Relaxed structures: P6322 SrTa4O11(11-20) on I41/amd CaCrO4(110)

1 cell of SrTa4O11(11-20) on 4 of CaCrO4(110), with [1-100] along [1-13]; the film is strained by +0.5% and −4.9% in the plane and +2.6% along its normal. The learned potential PET-MAD placed the film on the substrate, for up to three pairs of terminations. DFT then relaxed up to 6 Å on each side of the interface, with the rest of the substrate held and the rest of the film rigid, and the same atoms of each slab alone.

The interface (32 Ca, 32 Cr, 260 O, 12 Sr and 48 Ta atoms), relaxed in r2SCAN+rVV10:
384
Lattice="0.553 10.6678 0 -11.9715 0 0 0 0 56" pbc="T T F"
O -7.205 1.315 7.571
O -1.219 1.315 7.571
O -7.476 4.009 7.562
O -1.49 4.009 7.562
O -9.921 6.649 7.571
O -3.935 6.649 7.571
O -10.192 9.343 7.562
O -4.206 9.343 7.562
Cr -7.346 2.664 8.463
Cr -1.36 2.664 8.463
Cr -10.062 7.998 8.463
Cr -4.076 7.998 8.463
Ca -8.983 -0.001 8.639
Ca -2.997 -0.001 8.639
Ca -5.714 5.333 8.639
Ca 0.272 5.333 8.639
O -8.704 2.35 9.375
O -2.719 2.35 9.375
O -5.999 2.98 9.389
O -0.013 2.98 9.389
O -11.421 7.684 9.375
O -5.435 7.684 9.375
O -8.715 8.314 9.389
O -2.729 8.314 9.389
O -10.663 0.356 10.158
O -4.677 0.356 10.158
O -10.02 4.981 10.167
O -4.035 4.981 10.167
O -7.394 5.69 10.158
O -1.408 5.69 10.158
O -6.751 10.315 10.167
O -0.765 10.315 10.167
Ca -10.338 2.667 11.038
Ca -4.352 2.667 11.038
Ca -7.069 8.001 11.038
Ca -1.083 8.001 11.038
Cr -5.987 0 11.077
Cr -0.001 0 11.077
Cr -8.703 5.334 11.077
Cr -2.718 5.334 11.077
O -6.235 1.328 11.995
O -0.249 1.328 11.995
O -8.447 4.003 11.99
O -2.462 4.003 11.99
O -8.951 6.662 11.995
O -2.965 6.662 11.995
O -11.164 9.337 11.99
O -5.178 9.337 11.99
O -9.241 1.326 12.68
O -3.255 1.326 12.68
O -11.432 4.006 12.683
O -5.447 4.006 12.683
O -5.972 6.66 12.68
O 0.014 6.66 12.68
O -8.163 9.34 12.683
O -2.177 9.34 12.683
Cr -8.979 0 13.604
Cr -2.993 0 13.604
Ca -7.344 2.667 13.604
Ca -1.358 2.667 13.604
Cr -5.709 5.334 13.604
Cr 0.277 5.334 13.604
Ca -10.06 8.001 13.604
Ca -4.074 8.001 13.604
O -7.662 0.377 14.529
O -1.676 0.377 14.529
O -7.026 4.957 14.529
O -1.04 4.957 14.529
O -10.378 5.711 14.529
O -4.392 5.711 14.529
O -9.743 10.291 14.529
O -3.757 10.291 14.529
O -11.654 2.29 15.229
O -5.668 2.29 15.229
O -9.02 3.044 15.229
O -3.034 3.044 15.229
O -8.384 7.624 15.229
O -2.399 7.624 15.229
O -5.75 8.378 15.229
O 0.235 8.378 15.229
Ca -5.986 0 16.155
Ca 0 0 16.155
Cr -10.337 2.667 16.155
Cr -4.351 2.667 16.155
Ca -8.702 5.334 16.155
Ca -2.716 5.334 16.155
Cr -7.067 8.001 16.155
Cr -1.082 8.001 16.155
O -10.075 1.322 17.081
O -4.089 1.322 17.081
O -10.599 4.011 17.081
O -4.613 4.011 17.081
O -6.806 6.656 17.081
O -0.82 6.656 17.081
O -7.329 9.345 17.081
O -1.344 9.345 17.081
O -7.082 1.322 17.781
O -1.096 1.322 17.781
O -7.606 4.011 17.781
O -1.62 4.011 17.781
O -9.798 6.656 17.781
O -3.813 6.656 17.781
O -10.322 9.345 17.781
O -4.336 9.345 17.781
Ca -8.979 0 18.707
Ca -2.993 0 18.707
Cr -7.344 2.667 18.707
Cr -1.358 2.667 18.707
Ca -5.709 5.334 18.707
Ca 0.277 5.334 18.707
Cr -10.06 8.001 18.707
Cr -4.074 8.001 18.707
O -8.661 2.29 19.633
O -2.675 2.29 19.633
O -6.027 3.044 19.633
O -0.041 3.044 19.633
O -11.377 7.624 19.633
O -5.391 7.624 19.633
O -8.743 8.378 19.633
O -2.758 8.378 19.633
O -10.654 0.377 20.333
O -4.669 0.377 20.333
O -10.019 4.957 20.333
O -4.033 4.957 20.333
O -7.385 5.711 20.333
O -1.399 5.711 20.333
O -6.75 10.291 20.333
O -0.764 10.291 20.333
Cr -5.986 0 21.259
Cr 0 0 21.259
Ca -10.337 2.667 21.259
Ca -4.351 2.667 21.259
Cr -8.702 5.334 21.259
Cr -2.716 5.334 21.259
Ca -7.067 8.001 21.259
Ca -1.082 8.001 21.259
O -6.249 1.349 22.144
O -0.267 1.334 22.167
O -8.45 4 22.175
O -2.449 4.011 22.191
O -8.977 6.657 22.182
O -2.986 6.67 22.162
O -11.171 9.335 22.178
O -5.171 9.358 22.203
O -5.398 4.049 22.773
O -8.26 9.377 22.839
O -3.239 1.327 22.916
O -11.489 3.983 22.897
O -5.914 6.72 22.856
O -2.138 9.319 22.923
O -9.341 1.359 22.972
O -0.095 6.649 22.956
Ca -7.327 2.651 23.708
Cr -5.611 5.365 23.717
Ca -1.374 2.633 23.77
Cr 0.253 5.311 23.833
Ca -10.148 8.039 23.843
Cr -8.48 10.659 23.837
Cr -2.39 10.663 23.843
Ca -4.004 8.041 23.854
O -10.35 5.706 24.634
O -4.288 5.72 24.622
O -7.66 0.33 24.679
O -1.639 0.389 24.72
O -6.879 4.968 24.657
O -9.716 10.232 24.821
O -3.687 10.278 24.788
O -0.958 4.891 24.858
O -5.572 2.136 25.156
O -8.303 7.707 25.244
O -2.947 3.05 25.436
O -8.686 3.091 25.456
O -2.349 7.659 25.575
O -5.647 8.374 25.56
O 0.321 8.051 25.81
Ca -8.597 5.437 26.027
Cr -4.366 2.608 26.154
Ca -6.03 0.011 26.291
Ca -2.776 5.343 26.34
Cr -7.094 8.071 26.309
O -10.787 1.81 26.475
Cr -1.098 7.959 26.617
Cr -9.494 2.701 26.847
O -4.836 3.971 26.994
O -4.147 1.377 27.163
O -7.392 9.412 27.154
O -7.046 6.727 27.252
Ca -10.797 10.2 27.27
O -9.875 4.186 27.388
O -1.269 9.346 27.387
O -1.219 6.624 27.684
O -8.385 1.901 27.846
O -2.983 4.858 28.59
O -10.299 8.492 28.591
O -6.856 3.845 28.859
O -11.801 0.846 28.96
Ta -4.979 4.256 29.094
Sr -2.01 2.066 29.454
O -4.394 2.532 29.542
O -10.251 2.796 29.54
O -5.237 6.053 29.541
Ta -1.608 5.878 29.638
O -10.22 6.013 29.62
Sr -7.711 6.198 29.634
Ta -8.241 2.638 29.826
O -0.563 4.37 29.866
O -0.557 7.373 30.236
Ta -10.578 7.99 30.319
O -5.162 0.378 30.38
O -4.276 8.075 30.434
O -8.948 0.947 30.486
Ta -10.968 1.081 30.656
Ta -10.632 4.474 30.671
O -8.682 4.229 30.814
O -10.575 9.784 30.901
O -6.907 2.337 31.142
O -4.901 4.258 31.119
O -2.685 5.94 31.137
O -8.79 7.766 31.062
O -0.843 1.104 31.267
Ta -4.504 9.587 31.519
Ta -4.979 2.196 31.561
Ta -4.69 6.313 31.555
O -3.095 2.029 31.715
O -6.555 6.509 31.73
O -10.914 2.855 31.892
O -6.395 9.2 31.984
O -2.636 9.97 32.014
O -11.126 5.51 32.104
Ta -7.656 7.839 32.698
Sr -1.6 7.813 32.693
O -10.982 7.879 32.683
O -10.592 0.683 32.753
Sr -7.983 0.66 32.782
O -5.409 0.652 32.772
Ta -2.02 0.747 32.766
O -4.197 7.812 32.784
O -0.437 9.918 33.396
O -4.943 2.892 33.482
O -4.72 5.571 33.457
O -8.643 9.29 33.451
O -8.792 6.472 33.602
O -0.885 2.055 33.743
Ta -10.538 9.61 33.734
Ta -10.951 2.373 33.901
Ta -10.695 6.243 33.913
O -10.777 4.272 34.204
O -9.062 2.262 34.332
O -6.576 7.638 34.311
O -3.088 0.876 34.382
O -0.602 6.302 34.352
O -4.575 9.595 34.547
Ta -4.973 0.834 34.773
Ta -4.699 7.701 34.773
O -6.85 1.208 34.918
Ta -4.836 4.268 34.921
O -2.82 7.336 34.919
O -11.029 0.283 35.145
O -10.613 8.255 35.145
O -6.725 3.944 35.282
O -2.946 4.595 35.28
O -11.307 2.517 35.935
Ta -7.923 2.481 35.907
O -4.524 2.505 35.925
Sr -1.935 2.461 35.935
O -10.335 6.024 35.934
O -5.147 6.035 35.924
Sr -7.735 6.079 35.934
Ta -1.751 6.061 35.906
O -8.968 3.962 36.586
O -0.702 4.583 36.591
O -5.009 0.283 36.714
O -4.662 8.257 36.712
O -9.068 1.18 36.893
O -0.604 7.362 36.893
Ta -10.822 4.269 36.972
Ta -10.957 0.846 37.102
Ta -10.686 7.693 37.101
O -10.545 9.604 37.378
O -0.874 0.936 37.537
O -6.845 2.324 37.545
O -2.828 6.222 37.542
O -8.797 7.603 37.536
O -4.834 4.27 37.673
Ta -4.976 2.367 37.974
Ta -4.697 6.168 37.975
O -3.096 2.003 38.121
O -6.573 6.542 38.12
Ta -4.559 9.601 38.123
O -10.889 2.921 38.347
O -10.752 5.617 38.347
O -6.449 9.278 38.484
O -2.669 9.929 38.482
O -10.612 0.69 39.136
Sr -8.012 0.745 39.136
O -5.423 0.701 39.126
Ta -2.027 0.727 39.108
Ta -7.647 7.815 39.109
O -4.247 7.839 39.127
Sr -1.658 7.795 39.137
O -11.03 7.851 39.137
O -8.691 9.296 39.788
O -0.426 9.917 39.793
O -4.938 2.924 39.914
O -4.732 5.617 39.916
O -0.88 2.028 40.095
O -8.791 6.514 40.095
Ta -10.545 9.603 40.174
Ta -10.963 2.359 40.303
Ta -10.681 6.18 40.304
O -10.821 4.27 40.58
O -3.105 0.888 40.744
O -9.074 2.269 40.738
O -0.597 6.27 40.739
O -6.568 7.657 40.748
O -4.558 9.604 40.875
Ta -4.973 0.834 41.178
Ta -4.699 7.701 41.176
O -6.85 1.208 41.322
Ta -4.836 4.268 41.325
O -2.82 7.336 41.323
O -11.029 0.283 41.549
O -10.613 8.255 41.549
O -6.725 3.944 41.686
O -2.946 4.595 41.684
O -11.357 2.492 42.315
Ta -7.888 2.482 42.325
O -4.522 2.5 42.333
O -10.292 6.015 42.321
Ta -1.806 6.054 42.339
Sr -1.976 2.4 42.418
O -5.122 6.021 42.389
Sr -7.662 6.125 42.418
O -8.973 3.991 42.893
O -0.693 4.548 42.858
O -4.823 8.409 43.058
O -4.93 0.331 43.208
O -9.029 1.152 43.223
Ta -10.828 4.237 43.23
O -0.62 7.366 43.252
Ta -10.748 7.575 43.44
Ta -10.871 0.926 43.45
O -10.476 9.564 43.83
O -6.876 2.473 43.949
O -2.793 6.049 43.98
O -0.747 0.862 44.147
O -4.786 4.116 44.206
O -8.891 7.491 44.174
Ta -5.067 2.179 44.394
O -3.046 1.984 44.648
O -10.774 2.866 44.616
O -10.933 5.543 44.649
Ta -4.61 5.907 44.554
Ta -4.635 9.519 44.591
O -6.546 6.396 44.731
O -6.55 9.06 45.102
O -2.658 9.997 45.084
O -5.86 0.581 45.417
O -11.212 7.787 45.449
O -3.99 7.79 45.371
O -10.342 0.665 45.454
Ta -2.06 0.769 45.684
Ta -7.629 7.59 45.733
Ta -10.52 9.559 45.825
O -4.987 2.557 46.302
O -4.574 5.742 46.445
Ta -10.971 2.367 46.569
Ta -10.681 5.977 46.56
O -0.155 10.03 46.617
O -0.79 2.023 46.665
O -8.899 6.396 46.726
Sr -1.615 8.026 46.694
O -8.97 9.029 46.681
O -4.598 9.534 46.913
Sr -8.072 0.31 47.008
O -10.756 4.17 47.083
Ta -4.929 0.849 47.201
Ta -4.724 7.557 47.215
O -3.027 0.805 47.382
O -6.627 7.563 47.423
O 0.138 6.727 47.709
O -9.965 1.546 47.817
O -6.191 0.999 48.449
O -3.39 7.493 48.384

The strained slab of P6322 SrTa4O11(11-20) alone (132 O, 12 Sr and 48 Ta atoms), relaxed in r2SCAN+rVV10:
192
Lattice="0.553 10.6678 0 -11.9715 0 0 0 0 33.6" pbc="T T F"
O -9.517 8.256 6.832
O -3.006 4.974 6.934
O -6.726 3.888 7.096
O -11.614 1.568 7.357
O -9.706 3.477 7.371
Ta -4.847 4.332 7.512
Sr -7.719 6.443 7.693
Sr -1.87 2.262 7.849
O -4.317 2.561 7.814
O -10.211 6.01 7.848
O -5.291 6.128 7.851
Ta -1.685 5.885 8.042
O -0.543 7.37 7.987
Ta -8.12 2.994 8.226
O -0.561 4.439 8.239
Ta -10.431 7.958 8.3
O -5.157 0.441 8.734
O -8.953 1.298 8.699
O -4.232 8.093 8.764
O -10.596 9.782 8.841
Ta -10.951 1.007 8.927
Ta -10.573 4.51 8.95
O -4.749 4.335 9.427
O -8.619 4.377 9.408
O -8.84 7.731 9.404
O -0.859 0.952 9.55
O -6.793 2.527 9.602
O -2.587 6.05 9.613
Ta -4.515 9.609 9.833
Ta -4.936 2.167 9.877
Ta -4.717 6.387 9.894
O -10.907 2.844 10.021
O -6.564 6.551 10.002
O -3.028 2.146 10.068
O -6.406 9.231 10.259
O -2.646 10.008 10.336
O -11.052 5.598 10.364
O -10.597 0.666 11.042
Sr -7.979 0.726 11.037
O -11.024 7.948 11.041
Ta -7.692 7.853 11.009
O -5.395 0.661 11.1
Ta -2.017 0.776 11.062
O -4.207 7.872 11.11
Sr -1.604 7.906 11.112
O -4.913 2.924 11.801
O -4.739 5.63 11.784
O -8.635 9.323 11.753
O -0.447 9.97 11.791
O -8.79 6.5 11.944
O -0.866 2.097 12.021
Ta -10.545 9.635 12.075
Ta -10.949 2.412 12.184
Ta -10.704 6.311 12.2
O -10.796 4.279 12.421
O -9.073 2.263 12.643
O -6.571 7.655 12.603
O -3.093 0.894 12.699
O -0.604 6.287 12.666
O -4.569 9.6 12.876
Ta -4.975 0.834 13.092
Ta -4.701 7.702 13.091
O -6.851 1.208 13.237
Ta -4.838 4.268 13.24
O -2.821 7.337 13.238
O -11.031 0.284 13.464
O -10.615 8.255 13.464
O -6.727 3.945 13.601
O -2.947 4.596 13.599
Ta -7.925 2.481 14.226
O -4.525 2.505 14.244
O -5.149 6.035 14.243
Ta -1.753 6.061 14.225
O -11.309 2.517 14.254
Sr -1.937 2.461 14.254
O -10.337 6.024 14.253
Sr -7.737 6.08 14.253
O -8.97 3.962 14.905
O -0.704 4.583 14.91
O -5.011 0.283 15.033
O -4.663 8.258 15.031
O -9.069 1.181 15.212
O -0.606 7.362 15.212
Ta -10.823 4.27 15.291
Ta -10.959 0.847 15.421
Ta -10.688 7.694 15.42
O -10.546 9.604 15.697
O -0.876 0.936 15.856
O -6.846 2.324 15.864
O -2.83 6.222 15.861
O -8.799 7.603 15.855
O -4.836 4.27 15.992
Ta -4.977 2.368 16.294
Ta -4.699 6.168 16.294
O -3.098 2.003 16.44
O -6.575 6.542 16.439
Ta -4.561 9.602 16.442
O -10.891 2.921 16.666
O -10.754 5.618 16.666
O -6.451 9.278 16.803
O -2.671 9.929 16.801
O -5.425 0.701 17.445
Ta -2.029 0.727 17.427
Ta -7.649 7.815 17.428
O -4.249 7.839 17.446
O -10.614 0.69 17.455
Sr -8.014 0.746 17.455
Sr -1.66 7.795 17.456
O -11.032 7.851 17.456
O -8.693 9.296 18.107
O -0.427 9.917 18.112
O -4.94 2.924 18.233
O -4.734 5.617 18.235
O -0.882 2.028 18.414
O -8.793 6.514 18.414
Ta -10.547 9.604 18.493
Ta -10.964 2.36 18.622
Ta -10.682 6.18 18.623
O -10.823 4.271 18.899
O -3.107 0.888 19.063
O -9.075 2.269 19.057
O -0.599 6.27 19.058
O -6.57 7.658 19.067
O -4.559 9.604 19.194
Ta -4.975 0.834 19.497
Ta -4.701 7.702 19.495
O -6.851 1.208 19.641
Ta -4.838 4.268 19.644
O -2.821 7.337 19.642
O -11.031 0.284 19.868
O -10.615 8.255 19.868
O -6.727 3.945 20.005
O -2.947 4.596 20.003
O -11.359 2.493 20.634
Ta -7.89 2.483 20.644
O -10.294 6.015 20.64
Sr -1.978 2.4 20.737
O -4.523 2.5 20.652
O -5.124 6.022 20.708
Sr -7.663 6.125 20.737
Ta -1.808 6.055 20.658
O -8.975 3.991 21.212
O -0.695 4.548 21.177
O -4.824 8.409 21.377
O -4.931 0.331 21.527
O -9.031 1.152 21.542
Ta -10.83 4.238 21.549
O -0.622 7.366 21.571
Ta -10.873 0.926 21.77
Ta -10.75 7.575 21.759
O -10.477 9.564 22.149
O -6.877 2.474 22.268
O -2.795 6.05 22.299
O -0.748 0.862 22.466
O -4.788 4.117 22.525
O -8.892 7.491 22.494
Ta -5.069 2.179 22.713
O -10.775 2.866 22.935
Ta -4.612 5.907 22.873
Ta -4.636 9.52 22.91
O -3.048 1.984 22.967
O -10.934 5.544 22.968
O -6.548 6.396 23.05
O -6.552 9.06 23.421
O -2.66 9.997 23.403
O -5.862 0.581 23.736
O -3.992 7.79 23.69
O -10.344 0.665 23.773
O -11.214 7.787 23.768
Ta -2.062 0.77 24.003
Ta -7.631 7.591 24.052
Ta -10.522 9.559 24.144
O -4.989 2.558 24.621
O -4.575 5.742 24.764
Ta -10.973 2.367 24.888
Ta -10.682 5.977 24.879
O -0.156 10.031 24.936
O -0.792 2.024 24.984
O -8.901 6.396 25.045
Sr -1.617 8.026 25.013
O -8.972 9.029 25
O -4.6 9.534 25.232
Sr -8.074 0.31 25.327
O -10.757 4.17 25.402
Ta -4.93 0.85 25.52
Ta -4.726 7.557 25.534
O -3.029 0.805 25.701
O -6.629 7.563 25.742
O 0.136 6.727 26.028
O -9.967 1.547 26.136
O -3.391 7.494 26.703
O -6.193 0.999 26.768

The interface (32 Ca, 32 Cr, 260 O, 12 Sr and 48 Ta atoms), relaxed in r2SCAN+rVV10:
384
Lattice="0.553 10.6678 0 -11.9715 0 0 0 0 53.76" pbc="T T F"
O -7.205 1.315 6.778
O -1.219 1.315 6.778
O -7.476 4.009 6.768
O -1.49 4.009 6.768
O -9.921 6.649 6.778
O -3.935 6.649 6.778
O -10.192 9.343 6.768
O -4.206 9.343 6.768
Cr -7.346 2.664 7.67
Cr -1.36 2.664 7.67
Cr -10.062 7.998 7.67
Cr -4.076 7.998 7.67
Ca -8.983 -0.001 7.846
Ca -2.997 -0.001 7.846
Ca -5.714 5.333 7.846
Ca 0.272 5.333 7.846
O -8.704 2.35 8.581
O -2.719 2.35 8.581
O -5.999 2.98 8.595
O -0.013 2.98 8.595
O -11.421 7.684 8.581
O -5.435 7.684 8.581
O -8.715 8.314 8.595
O -2.729 8.314 8.595
O -10.663 0.356 9.365
O -4.677 0.356 9.365
O -10.02 4.981 9.374
O -4.035 4.981 9.374
O -7.394 5.69 9.365
O -1.408 5.69 9.365
O -6.751 10.315 9.374
O -0.765 10.315 9.374
Ca -10.338 2.667 10.245
Ca -4.352 2.667 10.245
Ca -7.069 8.001 10.245
Ca -1.083 8.001 10.245
Cr -5.987 0 10.284
Cr -0.001 0 10.284
Cr -8.703 5.334 10.284
Cr -2.718 5.334 10.284
O -6.235 1.328 11.201
O -0.249 1.328 11.201
O -8.447 4.003 11.197
O -2.462 4.003 11.197
O -8.951 6.662 11.201
O -2.965 6.662 11.201
O -11.164 9.337 11.197
O -5.178 9.337 11.197
O -9.241 1.326 11.887
O -3.255 1.326 11.887
O -11.432 4.006 11.889
O -5.447 4.006 11.889
O -5.972 6.66 11.887
O 0.014 6.66 11.887
O -8.163 9.34 11.889
O -2.177 9.34 11.889
Cr -8.979 0 12.81
Cr -2.993 0 12.81
Ca -7.344 2.667 12.81
Ca -1.358 2.667 12.81
Cr -5.709 5.334 12.81
Cr 0.277 5.334 12.81
Ca -10.06 8.001 12.81
Ca -4.074 8.001 12.81
O -7.662 0.377 13.736
O -1.676 0.377 13.736
O -7.026 4.957 13.736
O -1.04 4.957 13.736
O -10.378 5.711 13.736
O -4.392 5.711 13.736
O -9.743 10.291 13.736
O -3.757 10.291 13.736
O -11.654 2.29 14.436
O -5.668 2.29 14.436
O -9.02 3.044 14.436
O -3.034 3.044 14.436
O -8.384 7.624 14.436
O -2.399 7.624 14.436
O -5.75 8.378 14.436
O 0.235 8.378 14.436
Ca -5.986 0 15.362
Ca 0 0 15.362
Cr -10.337 2.667 15.362
Cr -4.351 2.667 15.362
Ca -8.702 5.334 15.362
Ca -2.716 5.334 15.362
Cr -7.067 8.001 15.362
Cr -1.082 8.001 15.362
O -10.075 1.322 16.288
O -4.089 1.322 16.288
O -10.599 4.011 16.288
O -4.613 4.011 16.288
O -6.806 6.656 16.288
O -0.82 6.656 16.288
O -7.329 9.345 16.288
O -1.344 9.345 16.288
O -7.082 1.322 16.988
O -1.096 1.322 16.988
O -7.606 4.011 16.988
O -1.62 4.011 16.988
O -9.798 6.656 16.988
O -3.813 6.656 16.988
O -10.322 9.345 16.988
O -4.336 9.345 16.988
Ca -8.979 0 17.913
Ca -2.993 0 17.913
Cr -7.344 2.667 17.913
Cr -1.358 2.667 17.913
Ca -5.709 5.334 17.913
Ca 0.277 5.334 17.913
Cr -10.06 8.001 17.913
Cr -4.074 8.001 17.913
O -8.661 2.29 18.84
O -2.675 2.29 18.84
O -6.027 3.044 18.84
O -0.041 3.044 18.84
O -11.377 7.624 18.84
O -5.391 7.624 18.84
O -8.743 8.378 18.84
O -2.758 8.378 18.84
O -10.654 0.377 19.539
O -4.669 0.377 19.539
O -10.019 4.957 19.539
O -4.033 4.957 19.539
O -7.385 5.711 19.539
O -1.399 5.711 19.539
O -6.75 10.291 19.539
O -0.764 10.291 19.539
Cr -5.986 0 20.465
Cr 0 0 20.465
Ca -10.337 2.667 20.465
Ca -4.351 2.667 20.465
Cr -8.702 5.334 20.465
Cr -2.716 5.334 20.465
Ca -7.067 8.001 20.465
Ca -1.082 8.001 20.465
O -6.28 1.306 21.401
O -0.266 1.334 21.372
O -8.45 4.003 21.383
O -2.452 3.988 21.356
O -8.941 6.675 21.375
O -2.954 6.664 21.39
O -11.132 9.342 21.381
O -5.167 9.327 21.369
O 0.144 6.614 21.905
O -5.53 3.988 22.044
O -3.293 1.302 22.096
O -5.998 6.695 22.058
O -2.193 9.322 22.117
O -11.318 3.984 22.172
O -8.054 9.305 22.176
O -9.232 1.281 22.3
Ca -9.986 7.982 22.913
Ca -1.399 2.669 22.96
Cr -5.724 5.338 22.962
Cr -11.668 5.377 22.959
Ca -4.129 7.968 22.958
Cr -2.507 10.645 23.031
Ca -7.414 2.759 23.149
Cr -8.336 10.592 23.152
O -1.094 5.084 23.744
O -4.359 5.7 23.803
O -6.969 5.011 23.937
O -3.84 10.238 23.912
O -1.789 0.352 23.992
O -10.472 5.871 23.997
O -7.613 0.279 24.103
O 0.019 8.443 24.058
O -9.612 10.079 24.068
O -11.563 2.017 24.277
O -3.033 3.145 24.486
O -5.703 2.217 24.569
O -2.536 7.721 24.713
O -9.246 3.269 24.911
O -5.629 7.938 24.884
Cr -1.016 8.02 25.228
Ca -11.878 0.009 25.438
Cr -4.351 2.726 25.408
Cr -10.675 2.735 25.465
Ca -2.765 5.312 25.46
O -8.161 7.384 25.477
Ca -5.819 0.131 25.696
O -0.505 6.686 26.009
O -11.638 3.981 26.09
Cr -6.692 7.713 26.073
O -4.704 4.056 26.25
O -4.017 1.439 26.327
Ca -9.958 5.951 26.343
O -0.861 9.252 26.355
O -10.495 1.554 26.542
O -6.684 9.161 26.899
O -6.249 6.533 27.186
O -10.441 7.955 27.321
O -2.083 4.455 27.388
O -6.573 0.901 27.972
Ta -0.406 4.242 28.076
O -10.349 4.463 28.115
O -2.115 8.009 28.131
Ta -0.147 8.146 28.101
O -4.598 2.754 28.601
O -7.985 3.386 28.633
O -0.225 6.207 28.57
O -4.505 9.228 28.704
O -0.466 2.566 28.928
Ta -6.426 9.921 28.909
O 0.022 9.951 28.864
Ta -6.318 2.528 28.982
O -8.169 5.973 29.02
O -8.206 10.028 28.988
O -4.389 6.573 29.112
Ta -6.264 6.256 29.209
Ta -3.234 8.165 29.621
Ta -9.315 4.418 29.708
Sr -3.355 4.418 29.738
O -5.971 4.488 29.848
O -6.615 8.039 29.829
Sr -9.224 8.056 29.832
O -0.933 4.526 30.015
O 0.297 7.979 30.036
O -10.362 5.819 30.537
O -2.171 6.686 30.554
O -10.424 3.092 30.681
O -2.056 9.443 30.653
O -5.966 10.429 30.692
Ta -0.157 9.82 30.814
O -6.492 2.284 30.851
Ta -0.333 6.258 30.886
O -0.52 0.978 31.025
Ta -0.373 2.899 30.984
O -8.231 4.3 31.42
O -4.316 8.225 31.384
O -2.293 2.828 31.453
O -6.263 6.218 31.468
O -10.271 9.602 31.472
Ta -6.41 4.261 31.93
O -4.528 3.933 32.015
Ta -6.099 8.095 31.952
O -7.963 8.529 31.994
Ta -6.541 0.862 32.291
O -0.253 4.769 32.267
O -0.295 7.449 32.387
O -8.426 0.538 32.478
O -4.643 1.197 32.476
O -0.063 2.563 33.032
Sr -9.474 2.708 33.001
Ta -3.411 2.66 33.001
Ta -9.128 9.726 33.008
Sr -3.011 9.686 32.987
O -0.464 9.816 33.002
O -6.894 2.651 33.117
O -5.646 9.743 33.09
O -10.667 0.546 33.714
O -2.401 1.167 33.719
O -6.361 4.842 33.84
O -6.155 7.535 33.841
O -2.303 3.946 34.021
O -10.214 8.432 34.021
Ta -0.55 0.854 34.099
Ta -0.414 4.277 34.229
Ta -0.132 8.098 34.23
O -0.273 6.188 34.506
O -4.528 2.806 34.67
O -10.497 4.187 34.664
O -2.02 8.188 34.665
O -7.991 9.575 34.673
O -6.534 0.854 34.801
Ta -6.396 2.752 35.103
Ta -6.122 9.619 35.102
O -8.273 3.126 35.247
O -4.242 9.255 35.249
Ta -6.259 6.186 35.251
O -0.48 2.201 35.475
O -0.064 10.173 35.474
O -8.148 5.862 35.611
O -4.369 6.513 35.61
Ta -9.346 4.399 36.237
Ta -3.174 7.979 36.236
O -5.947 4.423 36.255
Sr -3.358 4.379 36.265
O -0.758 4.435 36.265
O 0.213 7.942 36.264
Sr -9.158 7.997 36.263
O -6.57 7.953 36.254
O -10.391 5.88 36.916
O -2.125 6.501 36.921
O -6.432 2.201 37.043
O -6.084 10.175 37.042
O -10.491 3.098 37.223
O -2.027 9.28 37.223
Ta -0.273 6.187 37.301
Ta -0.409 2.764 37.431
Ta -0.138 9.611 37.431
O -0.549 0.854 37.708
O -2.297 2.854 37.867
O -8.268 4.242 37.875
O -4.252 8.14 37.872
O -10.22 9.521 37.866
O -6.257 6.188 38.003
Ta -6.399 4.285 38.304
Ta -6.12 8.086 38.305
O -7.996 8.46 38.449
Ta -6.535 0.852 38.453
O -4.519 3.921 38.451
O -0.341 4.839 38.676
O -0.204 7.535 38.677
O -8.425 0.528 38.813
O -4.645 1.179 38.812
Ta -3.45 2.645 39.438
Ta -9.07 9.733 39.439
O -6.846 2.619 39.456
O -0.063 2.608 39.466
Sr -9.435 2.663 39.465
Sr -3.081 9.713 39.467
O -5.67 9.757 39.457
O -0.482 9.769 39.467
O -10.667 0.546 40.118
O -2.401 1.167 40.123
O -6.361 4.842 40.244
O -6.155 7.535 40.245
O -2.303 3.946 40.425
O -10.214 8.432 40.425
Ta -0.55 0.854 40.503
Ta -0.414 4.277 40.633
Ta -0.132 8.098 40.633
O -0.273 6.188 40.91
O -4.528 2.806 41.074
O -10.497 4.187 41.068
O -2.02 8.188 41.069
O -7.991 9.575 41.077
O -6.534 0.854 41.205
Ta -6.357 2.744 41.562
Ta -6.159 9.602 41.552
O -8.267 3.041 41.724
Ta -6.26 6.177 41.673
O -4.245 9.335 41.724
O -0.479 2.182 41.948
O -8.21 5.854 41.901
O -4.307 6.515 41.893
O -0.065 10.186 41.945
Ta -9.27 4.436 42.596
Sr -3.398 4.402 42.601
O -0.782 4.446 42.641
Ta -3.25 7.93 42.592
O 0.238 7.925 42.641
Sr -9.12 7.968 42.596
O -5.91 4.52 42.704
O -6.604 7.855 42.692
O -5.944 2.051 43.338
O -6.556 10.314 43.333
O -10.394 5.837 43.387
O -2.122 6.537 43.386
O -10.424 3.05 43.642
O -2.094 9.32 43.64
Ta -0.275 2.937 43.837
Ta -0.272 9.434 43.834
Ta -0.273 6.184 43.871
O -8.179 4.209 44.225
O -4.341 8.156 44.223
O -0.549 0.854 44.304
O -2.379 2.854 44.293
O -10.135 9.513 44.291
Ta -6.53 0.844 44.713
O -6.27 6.188 44.906
O -0.374 4.682 44.985
O -0.176 7.687 44.985
O -8.619 0.693 45.248
O -4.441 0.998 45.247
Ta -6.624 4.372 45.35
Ta -5.891 7.996 45.354
Ta -3.456 2.451 45.706
Ta -9.061 9.914 45.707
O -6.881 2.38 45.79
O -4.606 3.891 45.799
O -7.908 8.478 45.808
O -5.633 9.983 45.803
O -11.727 2.494 45.873
O -0.789 9.879 45.867
Sr -9.364 3.038 45.988
Sr -3.145 9.314 45.986
Ta -0.549 0.853 46.286
O -7.592 4.666 46.797
O -4.92 7.691 46.796
O -10.873 0.035 46.986
O -2.198 1.67 46.989
